Relaxed structures from a DFT study of the aqueous cleavage of the Si-O bond of Si(CH3)(OH)2-OSi(OH)3 (a cluster model of a low-k organosilicate) by F⁻; 3 further explicit waters

They can include metastable forms and fragments. Learned potentials proposed many of the starting structures.

The reactants' complex (1 C, 1 F, 14 H, 9 O and 2 Si atoms, charge -1, singlet), relaxed in B3LYP-D4 in a continuum of water:
27
pbc="F F F"
C 0.742 1.861 -2.521
Si 0.828 0.941 -0.932
O 1.066 -0.666 -1.266
O 2.048 1.512 0.004
O -0.592 1.072 -0.115
Si -1.459 1.083 1.266
O -0.466 1.226 2.549
O -2.523 2.334 1.284
O -2.431 -0.223 1.33
F 1.896 0.319 2.288
O -1.263 -2.55 0.732
O -1.106 -2.2 -2.04
O 1.42 -1.921 1.127
H 0.525 2.926 -2.342
H 1.695 1.789 -3.069
H -0.055 1.45 -3.161
H 1.265 -1.23 -0.474
H 2.098 1.111 0.92
H 0.471 0.861 2.488
H -2.164 3.226 1.398
H -0.315 -2.399 0.952
H -2.017 -1.11 1.13
H -1.285 -2.517 -0.252
H -1.818 -1.619 -2.351
H -0.338 -1.6 -1.89
H 2.124 -2.568 1.279
H 1.656 -1.108 1.666

The products' complex (1 C, 1 F, 14 H, 9 O and 2 Si atoms, charge -1, singlet), relaxed in B3LYP-D4 in a continuum of water:
27
pbc="F F F"
C -1.259 3.159 1.891
Si -0.837 1.562 1.086
O 0.532 1.632 0.186
O -2.071 0.997 0.207
O -1.457 -1.051 -1.146
Si -0.429 -0.89 -2.353
O -1.067 -1.121 -3.868
O 0.244 0.627 -2.384
O 0.765 -2.034 -2.365
F -0.506 0.474 2.269
O 1.855 -2.258 0.179
O 2.697 0.257 0.794
O -0.675 -2.281 1.05
H -0.44 3.494 2.547
H -2.175 3.063 2.497
H -1.43 3.937 1.13
H 1.358 1.137 0.47
H -1.866 0.164 -0.381
H -1.798 -0.539 -4.122
H 0.36 1.051 -1.504
H 1.231 -2.172 -1.509
H 2.37 -3.035 0.443
H 0.958 -2.356 0.608
H 2.923 0.292 1.736
H 2.451 -0.687 0.62
H -0.724 -1.578 1.717
H -1.008 -1.844 0.203

An intermediate (1 C, 1 F, 14 H, 9 O and 2 Si atoms, charge -1, singlet), relaxed in B3LYP-D4 in a continuum of water:
27
pbc="F F F"
C -2.466 -1.116 0.095
Si -0.862 -1.297 1.048
O 0.126 -2.66 0.805
O -0.418 -0.122 2.198
O 0.067 -0.395 -0.17
Si 1.441 -0.488 -1.019
O 1.237 -0.154 -2.611
O 2.526 0.601 -0.437
O 2.029 -2.024 -0.959
F -1.654 -2.19 2.373
O 0.292 2.389 -2.955
O 1.895 1.26 2.117
O -0.882 2.164 -0.483
H -3.33 -1.589 0.583
H -2.695 -0.047 -0.053
H -2.348 -1.552 -0.911
H -0.087 -3.398 1.393
H -0.753 -0.324 3.083
H 0.954 0.771 -2.821
H 2.372 0.881 0.503
H 1.488 -2.547 -0.32
H -0.602 1.23 -0.311
H 0.987 3.063 -2.903
H 1.678 2.201 2.189
H 1.022 0.787 2.172
H -0.169 2.428 -2.08
H -1.849 2.128 -0.527

A reactant or product on its own (1 C, 8 H, 6 O and 2 Si atoms, singlet), relaxed in B3LYP-D4 in a continuum of water:
17
pbc="F F F"
C 2.202 -0.424 -1.219
Si 0.747 -0.861 -0.187
O -0.533 -1.465 -1.049
O 1.252 -1.93 0.954
O 0.08 0.462 0.525
Si -1.331 1.271 0.646
O -1.255 2.757 -0.022
O -1.73 1.491 2.215
O -2.477 0.441 -0.173
H 3.002 0.012 -0.599
H 1.919 0.311 -1.988
H 2.605 -1.317 -1.722
H -0.44 -2.293 -1.544
H 0.608 -2.295 1.581
H -0.762 3.458 0.43
H -1.741 0.724 2.807
H -2.147 -0.343 -0.656
